Relaxed point defects in As5Ga2Al8P5 (P-4m2)

Each is one defect in a periodic cell, named by the atoms that it adds and removes. Nearby atoms may have rearranged, and its site needn't be the most stable one. Unless it was free, the lattice is the bulk crystal's, which may come from another functional.

Si in place of one P atom (Al40As25Ga10P24Si, atomic moments summing to 0.5 μB), relaxed in r2SCAN:
100
Lattice="-3.9435 -7.887 0 -7.887 3.9435 0 0 -3.9435 -27.8483" pbc="T T T"
Ga -3.944 -9.871 -26.406
Ga -7.888 -5.912 -26.422
Ga -3.944 -5.922 -26.423
Ga -7.887 -1.961 -26.409
Ga -3.942 -1.97 -26.425
As -5.922 -9.86 -24.974
As -9.852 -5.915 -24.98
As -5.916 -5.913 -24.987
As -1.979 -5.911 -24.984
As -5.912 -1.967 -24.973
Al -9.786 -7.882 -23.513
Al -5.89 -7.881 -23.537
Al -9.859 -3.939 -23.542
Al -5.936 -3.945 -23.536
Al -2.037 -3.944 -23.515
P -7.83 -7.894 -22.176
P -3.932 -7.829 -22.199
P -7.898 -3.995 -22.201
P -3.995 -3.932 -22.178
Si -7.887 0.001 -22.193
Al -3.936 -9.792 -20.86
Al -7.884 -2.032 -20.859
Al -7.879 -5.931 -20.833
Al -3.945 -5.892 -20.831
Al -3.941 -1.97 -20.83
P -9.852 -5.909 -19.489
P -5.913 -5.912 -19.48
P -1.971 -5.914 -19.49
P -5.915 -1.976 -19.487
P -1.964 -1.964 -19.49
Al -1.963 -3.94 -18.153
Al -5.92 0.002 -18.153
Al -5.914 -7.886 -18.143
Al -9.856 -3.94 -18.148
Al -5.911 -3.94 -18.141
As -7.889 -7.884 -16.708
As -3.94 -7.886 -16.704
As -7.887 -3.942 -16.704
As -3.937 -3.943 -16.706
As -7.885 0.001 -16.704
Al -3.944 -9.858 -15.269
Al -7.888 -5.915 -15.268
Al -3.939 -5.914 -15.269
Al -7.885 -1.971 -15.269
Al -3.942 -1.97 -15.271
P -9.86 -5.915 -13.919
P -5.913 -5.915 -13.922
P -9.855 -1.973 -13.918
P -5.913 -1.972 -13.92
P -1.971 -1.971 -13.919
Al -5.914 -7.886 -12.578
Al -9.857 -3.944 -12.576
Al -5.914 -3.944 -12.578
Al -1.972 -3.943 -12.577
Al -5.913 0 -12.578
As -3.943 -7.887 -11.136
As -7.885 -3.944 -11.135
As -3.943 -3.945 -11.135
As -7.886 0 -11.137
As -3.942 0 -11.135
Al -7.885 -5.916 -9.7
Al -3.943 -5.916 -9.7
Al -7.886 -1.972 -9.701
Al -3.943 -1.972 -9.701
Al -7.886 1.971 -9.701
P -9.858 -5.917 -8.352
P -5.914 -5.917 -8.351
P -9.858 -1.974 -8.352
P -5.915 -1.973 -8.353
P -1.971 -1.974 -8.352
Al -5.915 -7.889 -7.013
Al -9.86 -3.945 -7.012
Al -5.917 -3.944 -7.013
Al -1.972 -3.945 -7.013
Al -5.915 -0.001 -7.013
P -3.945 -7.888 -5.663
P -7.888 -3.941 -5.665
P -3.945 -3.945 -5.665
P -7.888 0 -5.665
P -3.944 -0.002 -5.666
Al -7.886 -5.915 -4.328
Al -3.944 -5.915 -4.324
Al -7.887 -1.97 -4.323
Al -3.944 -1.973 -4.325
Al -7.888 1.97 -4.323
As -5.917 -5.915 -2.884
As -9.86 -1.972 -2.881
As -5.915 -1.97 -2.882
As -1.974 -1.972 -2.881
As -5.913 1.971 -2.886
Ga -9.858 -3.945 -1.449
Ga -5.91 -3.944 -1.447
Ga -1.972 -3.943 -1.442
Ga -5.918 0.003 -1.446
Ga -1.97 0.001 -1.447
As -3.943 -7.886 -0.008
As -3.944 -3.956 -0.002
As -7.886 -3.943 -0.008
As -7.887 0.009 -0.001
As -3.945 -0.002 -0.006

Si in place of one P atom (Al80As50Ga20P49Si, charge -1), relaxed in r2SCAN:
200
Lattice="11.8305 -3.9435 0 3.9435 11.8305 0 3.9435 0 27.8483" pbc="T T T"
As 0 0 -0.002
As 3.943 0 -0.002
As 11.831 -0.001 -0.002
As 3.943 3.942 -0.001
As 7.887 3.942 -0.002
As 11.831 3.943 -0.001
As 3.944 7.886 -0.003
As 7.887 7.887 -0.002
As 11.831 7.887 -0.002
Ga 7.888 -1.972 1.435
Ga 11.831 -1.972 1.436
Ga 3.944 1.971 1.437
Ga 7.886 1.97 1.434
Ga 11.832 1.971 1.435
Ga 3.943 5.915 1.435
Ga 7.887 5.915 1.434
Ga 11.831 5.915 1.435
Ga 3.944 9.858 1.434
Ga 7.887 9.859 1.436
As 9.86 -1.972 2.875
As 1.972 1.972 2.876
As 5.916 1.974 2.875
As 9.858 1.97 2.872
As 13.803 1.971 2.875
As 5.915 5.918 2.873
As 9.859 5.916 2.873
As 13.804 5.914 2.873
As 5.915 9.861 2.874
As 9.86 9.862 2.873
Al 1.972 0.001 4.318
Al 5.915 0.002 4.315
Al 9.86 0.001 4.315
Al 1.972 3.944 4.318
Al 5.913 3.947 4.313
Al 9.857 3.942 4.311
Al 13.802 3.944 4.314
Al 5.915 7.889 4.314
Al 9.861 7.89 4.311
Al 13.806 7.885 4.313
P 11.828 3.943 5.649
P 7.89 7.891 5.649
P 11.833 7.886 5.65
P 3.944 0.003 5.657
P 7.887 0.001 5.653
P 11.831 0 5.657
P 3.944 3.946 5.657
P 7.885 3.946 5.65
P 3.944 7.888 5.654
P 15.775 7.886 5.657
Al 7.889 -1.974 6.999
Al 11.833 -1.972 7.009
Al 3.941 1.975 7.009
Al 7.885 1.976 7
Al 11.833 1.974 7.005
Al 3.942 5.918 7.007
Al 7.89 5.921 6.998
Al 11.828 5.913 6.998
Al 15.776 5.914 7.008
Al 7.885 9.859 7.005
P 9.856 -1.973 8.339
P 1.972 1.974 8.348
P 5.917 1.975 8.339
P 9.856 1.98 8.333
P 13.802 1.973 8.346
P 5.922 5.922 8.333
P 9.859 5.917 8.339
P 13.796 5.909 8.333
P 5.916 9.86 8.347
P 9.862 9.853 8.333
Al 1.971 0.002 9.708
Al 5.918 -0.007 9.685
Al 9.856 0.009 9.684
Al 13.803 0.001 9.709
Al 9.863 3.946 9.694
Al 13.803 3.945 9.697
Al 5.921 3.954 9.686
Al 5.913 7.887 9.697
Al 9.853 7.888 9.694
Al 13.796 7.878 9.686
As 3.961 -0.007 11.114
As 7.887 0.001 11.129
As 11.812 0.009 11.114
As 3.965 3.947 11.113
As 7.894 3.943 11.13
As 11.833 3.946 11.135
As 15.773 3.945 11.135
As 7.884 7.887 11.135
As 11.823 7.89 11.129
As 15.752 7.886 11.112
Al 7.868 -1.968 12.582
Al 11.821 -1.968 12.576
Al 3.952 1.97 12.576
Al 7.907 1.97 12.582
Al 11.853 1.966 12.577
Al 3.942 5.905 12.573
Al 7.884 5.912 12.577
Al 11.833 5.921 12.576
Al 15.775 5.928 12.573
Al 7.865 9.867 12.578
P 9.826 -1.961 13.916
Si 13.802 -1.972 13.925
P 5.948 1.961 13.915
P 9.88 1.974 13.922
P 13.814 2.004 13.933
P 5.915 5.896 13.925
P 9.859 5.916 13.924
P 13.801 5.936 13.925
P 5.904 9.828 13.932
P 9.839 9.858 13.922
Al 5.903 0.002 15.274
Al 9.87 -0.001 15.273
Al 13.806 0.009 15.272
Al 5.909 3.922 15.27
Al 9.864 3.942 15.271
Al 13.806 3.964 15.266
Al 5.912 7.868 15.266
Al 9.855 7.89 15.271
Al 13.809 7.909 15.271
Al 17.743 7.878 15.272
As 3.946 -0.021 16.736
As 7.887 0 16.711
As 11.828 0.022 16.735
As 7.889 3.941 16.713
As 15.774 3.943 16.719
As 3.953 3.963 16.734
As 11.833 3.951 16.718
As 7.885 7.879 16.717
As 11.829 7.89 16.714
As 15.766 7.868 16.734
Al 11.832 -1.971 18.138
Al 3.943 1.972 18.139
Al 7.888 1.97 18.15
Al 11.821 1.978 18.161
Al 15.782 1.975 18.163
Al 7.888 5.911 18.153
Al 11.829 5.92 18.154
Al 15.766 5.912 18.162
Al 7.897 9.852 18.161
Al 11.831 9.861 18.151
P 9.86 -1.971 19.501
P 13.802 -1.971 19.499
P 5.916 1.972 19.5
P 9.851 1.978 19.514
P 13.8 1.975 19.508
P 5.923 5.919 19.514
P 9.858 5.916 19.508
P 13.796 5.912 19.514
P 17.748 5.912 19.509
P 9.865 9.854 19.513
Al 5.917 0.002 20.84
Al 9.857 -0.001 20.84
Al 13.801 -0.002 20.838
Al 5.916 3.941 20.841
Al 9.854 3.946 20.848
Al 13.798 3.942 20.847
Al 5.919 7.889 20.848
Al 9.863 7.886 20.848
Al 13.802 7.89 20.841
Al 17.746 7.889 20.837
P 3.944 0.001 22.189
P 7.887 0 22.193
P 11.829 0.001 22.19
P 15.773 0 22.189
P 7.884 3.946 22.197
P 11.827 3.941 22.196
P 15.774 3.944 22.194
P 7.889 7.89 22.197
P 11.833 7.885 22.196
P 15.774 7.886 22.19
Al 11.831 -1.972 23.528
Al 15.773 -1.971 23.528
Al 7.886 1.972 23.532
Al 11.827 1.969 23.533
Al 15.773 1.971 23.531
Al 7.885 5.918 23.535
Al 11.833 5.914 23.534
Al 15.774 5.916 23.531
Al 7.89 9.863 23.532
Al 11.831 9.859 23.532
As 9.861 -1.971 24.97
As 13.802 -1.971 24.969
As 5.913 1.972 24.97
As 9.856 1.972 24.973
As 13.801 1.972 24.97
As 5.913 5.917 24.972
As 9.859 5.915 24.971
As 13.804 5.915 24.973
As 17.746 5.917 24.97
As 9.86 9.86 24.972
Ga 5.915 0.001 26.409
Ga 9.858 0 26.409
Ga 13.803 0.001 26.408
Ga 5.916 3.944 26.408
Ga 9.858 3.944 26.41
Ga 13.803 3.943 26.41
Ga 17.745 3.946 26.409
Ga 9.859 7.887 26.409
Ga 13.803 7.888 26.409
Ga 17.746 7.888 26.408
As 11.831 -0.001 27.845
